Relaxed structures: In0.75Ga0.25As0.8125Sb0.1875/In0.625Al0.375As0.4375Sb0.5625 on InAs(001)

Each layer is strained to the substrate's lattice, and an alloy is one quasirandom cell.

Bulk In0.625Al0.375As0.4375Sb0.5625, strained in its (001) plane (6 Al, 7 As, 10 In and 9 Sb atoms), relaxed in r2SCAN+rVV10:
32
Lattice="8.6069 0 0 0 8.6069 0 0 0 12.5516" pbc="T T T"
Al 4.196 0.008 0.646
In 4.224 4.264 0.633
In 0.107 4.36 0.73
In 0.089 8.555 0.774
As 2.297 8.588 2.21
Sb 6.315 8.583 2.217
As 2.201 4.331 2.304
Sb 6.437 4.341 2.339
In 2.216 2.13 3.738
In 2.271 6.486 3.849
In 6.427 2.103 3.953
In 6.316 6.522 4.075
Sb 0.082 2.026 5.515
Sb 4.248 2.152 5.637
Sb 0.056 6.565 5.575
As 4.22 6.496 5.67
Al 4.272 4.424 7.022
In 0 4.267 7.14
Al 4.191 8.528 7.109
Al 0.145 0.026 7.224
Sb 6.435 0.047 8.584
As 2.206 0.057 8.609
Sb 2.277 4.241 8.712
Sb 6.306 4.253 8.711
Al 2.289 2.012 10.138
In 2.18 6.565 10.231
Al 6.285 2.098 10.256
In 6.428 6.5 10.357
Sb 0.025 2.13 11.576
As 4.241 2.009 11.69
As 0.047 6.478 11.753
As 4.253 6.564 11.848

A superlattice of the two layers (7 Al, 30 As, 6 Ga, 35 In and 18 Sb atoms), relaxed in r2SCAN:
96
Lattice="8.6069 0 0 0 8.6069 0 0 0 36.9247" pbc="T T T"
In 8.513 4.28 0.766
Ga 4.399 4.364 0.762
In 4.302 8.546 0.786
In 0.011 0.008 0.861
As 6.44 0.086 2.327
As 6.36 4.221 2.301
Sb 2.244 4.331 2.274
As 2.174 8.59 2.326
Ga 6.418 2.126 3.74
In 6.441 6.47 3.758
In 2.176 2.072 3.88
In 2.157 6.545 3.931
As 8.459 2.099 5.196
As 4.446 2.09 5.251
As 4.357 6.519 5.348
As 8.548 6.515 5.33
In 4.387 4.281 6.697
In 8.516 4.273 6.677
In 4.376 0.025 6.914
In 8.521 0.036 6.904
As 2.154 0.012 8.347
Sb 2.143 4.291 8.285
Sb 6.458 4.306 8.52
As 6.439 0.006 8.551
In 2.17 2.089 9.943
Ga 6.44 2.062 9.928
In 2.169 6.516 9.944
Ga 6.441 6.552 9.937
As 8.488 2.107 11.291
As 8.479 6.504 11.324
As 4.429 2.196 11.36
As 4.44 6.409 11.396
Ga 4.471 4.277 12.732
In 8.44 4.286 12.757
In 4.376 0.023 12.874
In 8.528 0.023 12.877
Sb 2.256 4.3 14.136
As 2.148 0.015 14.259
As 6.34 4.203 14.37
As 6.451 0.101 14.479
In 2.157 2.1 15.82
In 6.407 6.441 15.835
In 2.185 6.519 15.788
Ga 6.411 2.157 15.852
As 8.513 2.178 17.227
As 4.363 2.063 17.301
As 0.019 6.444 17.25
As 4.271 6.548 17.372
In 0.048 0 18.743
Al 4.231 0.013 18.702
In 0.057 4.319 18.78
In 4.263 4.289 18.762
As 2.269 8.605 20.189
As 2.172 4.326 20.33
Sb 6.331 8.57 20.276
Sb 6.453 4.353 20.459
In 2.214 2.126 21.753
In 2.239 6.501 21.846
In 6.423 2.086 22.009
In 6.334 6.539 22.155
Sb 0.09 2.018 23.539
Sb 0.074 6.567 23.628
Sb 4.232 2.151 23.663
As 4.195 6.502 23.677
Al 4.268 4.431 25.034
Al 4.183 8.526 25.12
Al 0.152 0.032 25.248
In 0.004 4.254 25.163
As 2.21 0.059 26.615
Sb 6.432 0.05 26.58
Sb 2.281 4.238 26.727
Sb 6.303 4.254 26.723
Al 2.292 2.003 28.136
In 2.18 6.572 28.224
Al 6.286 2.09 28.256
In 6.433 6.511 28.356
Sb 0.034 2.109 29.568
As 4.237 1.992 29.675
As 0.056 6.498 29.745
As 4.25 6.575 29.831
In 4.22 4.258 31.128
Al 4.19 0.006 31.195
In 0.133 4.36 31.233
In 0.11 8.553 31.349
As 2.218 4.332 32.813
Sb 6.444 4.327 32.782
As 2.32 8.573 32.801
Sb 6.312 8.577 32.752
In 2.234 2.159 34.277
In 6.434 2.134 34.433
In 2.317 6.438 34.425
In 6.3 6.465 34.539
Sb 0.067 2.107 36.001
Sb 0.019 6.483 36.026
Sb 4.291 2.242 36.145
As 4.299 6.36 36.217
